Relaxed structures from a DFT study of Al on Ti's site in a stack of monoclinic HfO2(010) between TiN(001) electrodes with 7.5 more O per nm²

They can include metastable forms and reference structures, such as a clean host or a free molecule. Learned potentials proposed many of the starting structures, and made any amorphous part.

A periodic cell (AlHf56N60O128Ti59), relaxed in r2SCAN:
304
Lattice="10.59 0 0 3.6134 10.0883 0 0.1705 -0.6816 30.7804" pbc="T T T"
Ti 1.544 4.244 0.029
Ti 3.853 5.967 0.033
Ti 12.718 8.481 0.037
N 8.263 7.225 0.141
Ti 3.264 1.722 0.154
N 10.063 4.828 0.212
N 5.924 5.488 0.225
N 9.553 0.367 0.336
N 5.273 1.421 0.347
N 1.195 2.159 0.313
N 7.54 3.086 0.331
N 3.561 3.847 0.293
N 12.398 6.372 0.253
N 4.229 7.97 0.331
N 10.68 8.884 0.253
N 6.55 9.695 0.335
Ti 9.99 4.712 2.135
Ti 8.293 7.216 2.092
Ti 7.665 3.008 2.231
Ti 10.626 8.899 2.248
Ti 9.422 0.489 2.291
N 7.36 0.907 2.253
Ti 5.317 1.333 2.33
N 3.234 1.738 2.342
Ti 1.143 2.171 2.305
N 12.062 4.272 2.266
N 7.986 5.135 2.282
Ti 5.945 5.525 2.265
N 3.867 5.943 2.296
Ti 12.371 6.372 2.318
Ti 4.202 8.036 2.345
N 12.712 8.461 2.317
Ti 6.566 9.679 2.3
N 0.897 0.039 2.357
N 9.707 2.604 2.387
N 5.604 3.441 2.374
Ti 3.581 3.856 2.352
N 10.315 6.796 2.371
N 6.259 7.61 2.356
N 8.606 9.294 2.352
N 1.175 2.163 4.449
Ti 12.043 4.285 4.425
N 5.936 5.525 4.449
N 8.293 7.199 4.45
Ti 12.671 8.463 4.446
Ti 0.878 0.049 4.476
N 9.408 0.48 4.454
Ti 7.354 0.899 4.469
N 5.299 1.318 4.477
Ti 3.247 1.742 4.451
Ti 9.699 2.606 4.462
N 7.666 3.016 4.483
Ti 5.628 3.432 4.481
N 3.542 3.85 4.453
N 10.018 4.693 4.461
Ti 7.999 5.108 4.473
Ti 3.856 5.956 4.457
N 12.369 6.378 4.463
Ti 10.307 6.799 4.453
Ti 6.29 7.599 4.461
N 4.184 8.044 4.462
N 10.648 8.88 4.456
Ti 8.619 9.278 4.471
N 6.556 9.722 4.472
N 3.224 1.774 6.545
N 12.049 4.285 6.538
N 7.985 5.104 6.535
N 6.256 7.622 6.54
N 12.701 8.457 6.534
N 0.894 0.052 6.586
Ti 9.394 0.454 6.595
Ti 5.286 1.337 6.638
Ti 1.169 2.21 6.59
N 9.716 2.588 6.583
N 5.609 3.434 6.613
Ti 3.504 3.865 6.574
Ti 5.926 5.537 6.615
N 3.837 5.96 6.613
Ti 12.353 6.377 6.62
Ti 4.175 8.027 6.603
N 8.608 9.277 6.555
N 7.348 0.9 6.681
Ti 7.698 3 6.667
N 10.304 6.764 6.654
Ti 10.634 8.884 6.718
Ti 6.599 9.69 6.668
Ti 10.031 4.676 6.785
Ti 8.278 7.178 6.884
N 2.962 -0.174 8.588
N 9.463 0.368 8.589
N 5.178 1.459 8.605
N 1.18 2.195 8.581
N 3.491 3.916 8.586
N 5.808 5.503 8.589
N 4.094 8.052 8.615
N 10.748 8.816 8.625
N 7.711 2.996 8.71
N 12.373 6.406 8.702
Ti 0.916 -0.034 8.753
N 10.081 4.589 8.786
Ti 3.81 6 8.798
N 8.24 7.022 8.758
Ti 5.58 3.442 8.868
Ti 7.453 0.892 9.051
Ti 3.118 1.906 9.156
Ti 10.342 6.911 9.3
Ti 12.746 8.431 9.283
Ti 9.875 2.403 9.371
Ti 12.117 4.155 9.493
Al 6.486 6.965 9.546
Ti 8.228 4.787 9.662
Ti 8.288 9.808 9.652
O 1.024 0.407 10.492
O 6.415 0.382 10.501
O 8.666 1.338 10.606
O 2.697 3.005 10.676
O 5.583 3.391 10.657
O 3.756 0.808 10.795
O 10.831 3.082 10.811
O 3.949 5.955 10.803
O 11.339 7.817 10.811
O 6.9 5.749 10.886
O 9.437 6.132 10.881
O 6.08 8.035 10.899
O 13.62 8.478 11.039
O 12.041 5.262 11.053
O 8.595 8.559 11.078
O 8.525 3.815 11.178
Hf 4.801 9.166 11.924
Hf 10.339 4.713 12.039
Hf 5.148 4.832 11.963
Hf 10.29 9.165 12.032
Hf 12.907 6.831 12.121
Hf 7.642 7.111 12.294
Hf 3.057 1.957 12.373
Hf 8.379 2.084 12.427
O 6.861 0.85 13.049
O 1.546 0.781 13.057
O 4.497 3.279 13.249
O 11.433 5.888 13.347
O 6.157 5.96 13.284
O 3.544 5.679 13.409
O 11.701 8.364 13.401
O 1.893 3.237 13.521
O 7.149 3.317 13.537
O 9.801 3.281 13.471
O 8.793 5.746 13.487
O 3.722 8.211 13.452
O 9.073 8.292 13.5
O 6.407 8.421 13.458
O 9.478 0.8 13.615
O 4.179 0.816 13.694
Hf 11.096 1.93 14.442
Hf 5.767 1.973 14.425
Hf 4.991 7.017 14.554
Hf 10.291 6.981 14.57
Hf 3.122 4.209 14.88
Hf 8.416 4.212 14.942
Hf 12.942 9.249 14.874
Hf 7.648 9.29 14.932
O 0.441 0.216 15.585
O 5.75 0.26 15.604
O 4.786 5.305 15.651
O 10.06 5.312 15.716
O 4.346 2.838 15.946
O 1.701 2.83 16.005
O 6.996 2.844 16.008
O 9.65 2.824 16.013
O 3.546 7.868 16.042
O 6.2 7.907 15.992
O 11.508 7.904 15.973
O 8.843 7.888 16.062
O 8.385 0.253 16.34
O 2.16 5.33 16.268
O 7.44 5.353 16.293
O 3.076 0.262 16.369
Hf 5.783 4.233 17.057
Hf 11.082 4.211 17.071
Hf 4.964 9.281 17.08
Hf 10.275 9.287 17.07
Hf 3.092 1.977 17.489
Hf 8.391 1.96 17.495
Hf 7.564 7.017 17.518
Hf 12.858 7 17.505
O 1.376 0.913 18.178
O 6.678 0.903 18.189
O 5.857 5.941 18.211
O 11.164 5.933 18.212
O 4.519 3.347 18.507
O 9.814 3.345 18.536
O 1.876 3.359 18.619
O 7.168 3.36 18.617
O 3.699 8.393 18.557
O 6.347 8.402 18.612
O 8.999 8.403 18.561
O 11.648 8.392 18.607
O 3.212 5.931 18.938
O 8.505 5.934 18.942
O 4.016 0.91 18.97
O 9.314 0.895 18.971
Hf 5.738 1.966 19.65
Hf 11.03 1.958 19.656
Hf 4.916 7.008 19.655
Hf 10.212 7.007 19.652
Hf 3.144 4.226 20.089
Hf 8.437 4.223 20.089
Hf 7.619 9.275 20.087
Hf 12.91 9.266 20.094
O 0.431 0.233 20.766
O 5.723 0.247 20.773
O 4.85 5.3 20.799
O 10.145 5.297 20.797
O 1.712 2.832 21.13
O 7.003 2.836 21.133
O 6.185 7.874 21.121
O 11.479 7.872 21.127
O 4.359 2.837 21.175
O 9.651 2.827 21.175
O 3.54 7.884 21.223
O 8.836 7.888 21.203
O 2.201 5.293 21.524
O 7.488 5.298 21.524
O 3.068 0.234 21.558
O 8.363 0.233 21.558
Hf 5.795 4.228 22.234
Hf 11.085 4.215 22.225
Hf 4.967 9.261 22.255
Hf 10.259 9.267 22.253
Hf 3.091 1.948 22.663
Hf 8.38 1.945 22.674
Hf 7.57 7.021 22.669
Hf 12.864 7.004 22.681
O 1.367 0.886 23.376
O 6.658 0.885 23.397
O 11.212 5.88 23.447
O 5.913 5.897 23.47
O 4.516 3.35 23.683
O 9.805 3.347 23.67
O 6.362 8.401 23.73
O 9.005 8.398 23.737
O 1.854 3.321 23.76
O 7.141 3.321 23.764
O 3.71 8.398 23.779
O 11.65 8.384 23.758
O 8.6 5.919 24.016
O 4.012 0.912 24.143
O 9.292 0.887 24.14
O 3.29 5.924 24.054
Hf 10.995 1.957 24.828
Hf 4.94 7.027 24.848
Hf 10.237 6.999 24.818
Hf 5.701 1.966 24.857
Hf 3.076 4.227 25.17
Hf 8.35 4.262 25.169
Hf 7.567 9.295 25.301
Hf 12.882 9.265 25.319
O 10.86 0.33 26.048
O 5.586 0.314 26.11
O 9.552 2.945 26.22
O 6.171 7.993 26.213
O 1.637 2.797 26.332
O 6.908 2.877 26.328
O 4.314 3.003 26.276
O 4.512 5.546 26.286
O 9.834 5.49 26.26
O 8.851 7.935 26.295
O 11.524 7.871 26.254
O 7.205 5.343 26.396
O 12.476 5.25 26.395
O 3.572 7.969 26.453
O 8.166 0.281 26.686
O 2.905 0.378 26.655
Hf 10.275 9.111 27.335
Hf 5.019 9.28 27.354
Hf 10.987 4.153 27.521
Hf 5.709 4.402 27.586
Hf 8.312 2.072 27.671
Hf 2.802 6.469 27.724
Hf 8.292 6.509 27.735
Hf 3.168 2.117 27.788
O 10.024 2.618 28.612
O 11.651 5.701 28.638
O 4.917 2.809 28.714
O 6.587 5.915 28.703
O 9.937 7.485 28.74
O 9.229 5.038 28.843
O 0.591 0.276 28.935
O 1.915 3.289 28.907
O 7.25 3.402 28.907
O 4.024 5.348 28.889
O 7.652 8.131 28.889
O 12.97 7.927 29.038
O 5.225 8.155 29.037
O 6.291 -0.166 29.111
O 3.267 0.743 29.185
O 8.498 0.794 29.233
Ti 10.219 1.377 30.028
Ti 10.559 6.118 30.133
Ti 6.4 7.047 30.246
Ti 8.858 8.599 30.206
Ti 8.181 4.344 30.416
Ti 5.742 2.83 30.468
Ti 4.781 9.256 30.547
Ti 7.442 0.297 30.694

A periodic cell (AlHf56N60O128Ti59), relaxed in r2SCAN:
304
Lattice="10.59 0 0 3.6134 10.0883 0 0.1705 -0.6816 30.7804" pbc="T T T"
Ti 1.585 4.247 0.028
Ti 12.763 8.486 0.043
Ti 3.897 5.971 0.053
Ti 3.303 1.729 0.165
N 10.104 4.835 0.217
N 5.965 5.485 0.24
N 8.3 7.235 0.155
N 9.593 0.375 0.341
N 1.231 2.169 0.323
N 7.588 3.093 0.335
N 3.6 3.855 0.3
N 12.442 6.377 0.264
N 4.272 7.981 0.339
N 10.717 8.889 0.258
N 6.589 9.704 0.347
N 5.315 1.432 0.357
Ti 10.033 4.721 2.137
Ti 8.332 7.225 2.101
Ti 7.705 3.016 2.237
Ti 9.463 0.495 2.3
N 7.403 0.914 2.261
Ti 5.359 1.338 2.339
Ti 1.183 2.178 2.314
N 12.105 4.28 2.279
N 8.029 5.143 2.296
Ti 5.989 5.534 2.277
N 3.912 5.95 2.305
Ti 12.419 6.381 2.321
N 12.756 8.467 2.325
Ti 10.672 8.905 2.262
Ti 6.609 9.685 2.318
N 0.939 0.049 2.368
N 3.276 1.746 2.354
N 9.749 2.614 2.395
N 5.648 3.447 2.39
Ti 3.623 3.86 2.369
N 10.36 6.803 2.384
N 6.305 7.614 2.38
Ti 4.25 8.043 2.359
N 8.648 9.301 2.364
Ti 12.086 4.293 4.438
Ti 0.914 0.07 4.485
N 9.45 0.492 4.463
Ti 7.399 0.908 4.477
N 5.343 1.327 4.487
Ti 3.287 1.75 4.461
N 1.217 2.178 4.461
Ti 9.741 2.626 4.467
N 7.709 3.025 4.49
Ti 5.674 3.442 4.493
N 3.588 3.857 4.47
N 10.064 4.704 4.458
Ti 8.043 5.119 4.488
N 5.983 5.532 4.473
Ti 3.906 5.955 4.464
N 12.42 6.381 4.476
Ti 10.358 6.8 4.461
N 8.338 7.207 4.477
Ti 6.326 7.612 4.492
N 4.232 8.05 4.479
Ti 12.728 8.466 4.455
N 10.696 8.884 4.463
Ti 8.667 9.279 4.482
N 6.598 9.727 4.487
N 0.93 0.074 6.591
Ti 9.438 0.475 6.605
Ti 5.327 1.328 6.647
N 3.265 1.767 6.58
Ti 1.209 2.228 6.619
N 9.756 2.612 6.585
N 5.654 3.442 6.624
Ti 3.563 3.871 6.578
N 12.098 4.298 6.561
N 8.041 5.11 6.561
Ti 5.981 5.536 6.65
N 3.904 5.959 6.631
N 6.299 7.625 6.617
Ti 4.199 8.041 6.609
N 12.762 8.461 6.56
N 8.653 9.292 6.554
N 7.391 0.907 6.692
Ti 7.736 3.006 6.689
Ti 12.42 6.374 6.664
N 10.364 6.769 6.666
Ti 10.698 8.887 6.711
Ti 6.633 9.722 6.656
Ti 10.074 4.694 6.846
Ti 8.347 7.197 6.864
N 9.489 0.381 8.593
N 5.188 1.449 8.606
N 1.224 2.203 8.598
N 3.551 3.935 8.605
N 4.251 8.043 8.631
N 10.829 8.81 8.613
N 6.587 9.687 8.624
N 7.69 3.026 8.694
N 5.941 5.563 8.668
N 12.452 6.43 8.706
N 8.229 7.083 8.747
Ti 0.897 0.105 8.775
N 10.102 4.684 8.791
Ti 5.641 3.411 8.905
Ti 3.937 5.927 8.902
Ti 7.492 0.843 9.028
Al 6.237 7.678 9.042
Ti 3.17 1.952 9.176
Ti 10.378 6.887 9.305
Ti 12.808 8.388 9.264
Ti 9.693 2.623 9.505
Ti 12.146 4.153 9.48
Ti 7.997 5.091 9.604
Ti 8.322 9.825 9.682
O 6.436 0.347 10.48
O 1.075 0.381 10.522
O 8.65 1.301 10.608
O 2.741 3.051 10.687
O 5.577 3.305 10.684
O 3.75 0.836 10.784
O 10.903 3.099 10.823
O 3.944 5.877 10.828
O 11.319 7.819 10.811
O 9.336 6.182 10.866
O 6.066 7.927 10.851
O 8.626 3.739 10.987
O 11.982 5.307 11.017
O 13.643 8.417 11.01
O 6.911 5.528 11.069
O 8.555 8.603 11.1
Hf 4.818 9.105 11.927
Hf 10.279 4.725 11.989
Hf 5.17 4.768 12.001
Hf 10.264 9.158 12.047
Hf 12.87 6.816 12.14
Hf 7.576 7.086 12.201
Hf 2.993 1.941 12.376
Hf 8.32 2.109 12.396
O 6.808 0.857 13.03
O 1.484 0.763 13.055
O 4.439 3.256 13.276
O 11.38 5.883 13.325
O 6.108 5.97 13.326
O 9.749 3.289 13.428
O 3.489 5.672 13.432
O 3.679 8.211 13.445
O 6.354 8.428 13.412
O 11.67 8.355 13.394
O 1.842 3.228 13.519
O 7.081 3.344 13.483
O 8.754 5.733 13.462
O 9.027 8.278 13.494
O 9.397 0.821 13.618
O 4.125 0.805 13.683
Hf 11.035 1.928 14.425
Hf 5.719 1.96 14.415
Hf 4.93 7.004 14.56
Hf 10.239 6.969 14.555
Hf 3.073 4.193 14.884
Hf 8.366 4.225 14.911
Hf 7.601 9.267 14.905
Hf 12.895 9.254 14.868
O 0.391 0.218 15.576
O 5.703 0.245 15.584
O 4.725 5.299 15.67
O 10.006 5.307 15.706
O 1.653 2.822 15.999
O 4.304 2.825 15.951
O 6.954 2.841 15.975
O 9.601 2.826 15.99
O 3.495 7.874 16.043
O 6.155 7.902 15.974
O 11.459 7.901 15.96
O 8.796 7.878 16.056
O 8.337 0.249 16.335
O 7.394 5.345 16.284
O 12.694 5.327 16.261
O 3.037 0.251 16.358
Hf 5.742 4.223 17.049
Hf 11.036 4.207 17.058
Hf 4.922 9.279 17.068
Hf 10.227 9.28 17.056
Hf 3.05 1.964 17.48
Hf 8.349 1.958 17.479
Hf 7.521 7.01 17.509
Hf 12.812 6.996 17.498
O 1.333 0.907 18.17
O 6.631 0.904 18.17
O 5.816 5.934 18.206
O 11.118 5.929 18.204
O 4.479 3.341 18.506
O 9.773 3.34 18.525
O 1.834 3.354 18.613
O 7.13 3.355 18.605
O 3.659 8.39 18.553
O 6.306 8.396 18.603
O 8.957 8.398 18.555
O 11.605 8.389 18.599
O 3.17 5.928 18.933
O 8.465 5.931 18.937
O 3.975 0.905 18.968
O 9.272 0.895 18.962
Hf 5.702 1.96 19.641
Hf 10.992 1.956 19.647
Hf 4.877 7.004 19.646
Hf 10.175 7.005 19.645
Hf 3.109 4.219 20.079
Hf 8.401 4.218 20.079
Hf 7.583 9.267 20.078
Hf 12.874 9.263 20.083
O 0.397 0.231 20.758
O 5.691 0.241 20.763
O 4.815 5.296 20.793
O 10.111 5.292 20.789
O 1.679 2.827 21.125
O 6.97 2.834 21.125
O 6.151 7.87 21.114
O 11.446 7.869 21.12
O 4.326 2.833 21.172
O 9.618 2.825 21.169
O 3.507 7.883 21.219
O 8.802 7.884 21.2
O 7.458 5.294 21.521
O 12.76 5.289 21.521
O 3.04 0.229 21.556
O 8.332 0.231 21.554
Hf 5.764 4.226 22.226
Hf 11.055 4.214 22.216
Hf 4.936 9.26 22.245
Hf 10.228 9.266 22.244
Hf 3.063 1.944 22.659
Hf 8.351 1.943 22.668
Hf 7.54 7.017 22.665
Hf 12.835 7 22.675
O 1.336 0.885 23.37
O 6.627 0.885 23.391
O 11.182 5.879 23.442
O 5.883 5.894 23.465
O 4.492 3.348 23.682
O 9.78 3.346 23.667
O 6.333 8.4 23.726
O 8.976 8.399 23.735
O 11.623 8.383 23.748
O 1.83 3.32 23.758
O 7.117 3.322 23.762
O 3.682 8.398 23.775
O 8.57 5.92 24.02
O 3.982 0.915 24.148
O 9.263 0.89 24.14
O 3.262 5.924 24.055
Hf 10.974 1.959 24.824
Hf 4.914 7.029 24.84
Hf 10.211 7.003 24.811
Hf 5.681 1.968 24.856
Hf 3.058 4.221 25.166
Hf 8.331 4.257 25.166
Hf 7.543 9.292 25.298
Hf 12.857 9.264 25.31
O 10.836 0.33 26.044
O 5.563 0.315 26.109
O 9.543 2.949 26.222
O 11.495 7.881 26.24
O 6.143 7.996 26.206
O 1.627 2.796 26.33
O 6.902 2.873 26.329
O 4.304 3.006 26.277
O 4.502 5.548 26.291
O 9.826 5.491 26.262
O 8.829 7.934 26.297
O 7.202 5.343 26.407
O 12.471 5.252 26.4
O 3.547 7.966 26.45
O 8.152 0.281 26.692
O 2.886 0.371 26.669
Hf 10.257 9.116 27.33
Hf 4.99 9.279 27.349
Hf 10.986 4.158 27.519
Hf 5.707 4.412 27.592
Hf 8.313 2.071 27.673
Hf 2.82 6.453 27.73
Hf 8.303 6.503 27.74
Hf 3.173 2.11 27.79
O 10.03 2.624 28.611
O 11.669 5.696 28.649
O 4.933 2.808 28.71
O 6.602 5.922 28.714
O 9.958 7.486 28.742
O 0.625 0.303 28.941
O 1.931 3.288 28.91
O 7.258 3.403 28.915
O 9.245 5.041 28.854
O 4.052 5.346 28.896
O 7.679 8.131 28.902
O 13.01 7.92 29.044
O 5.255 8.18 29.042
O 6.32 -0.163 29.117
O 3.314 0.752 29.199
O 8.53 0.792 29.238
Ti 10.241 1.397 30.036
Ti 10.585 6.128 30.137
Ti 6.43 7.069 30.248
Ti 8.889 8.603 30.217
Ti 8.204 4.341 30.426
Ti 5.774 2.829 30.46
Ti 4.819 9.281 30.553
Ti 7.479 0.294 30.698
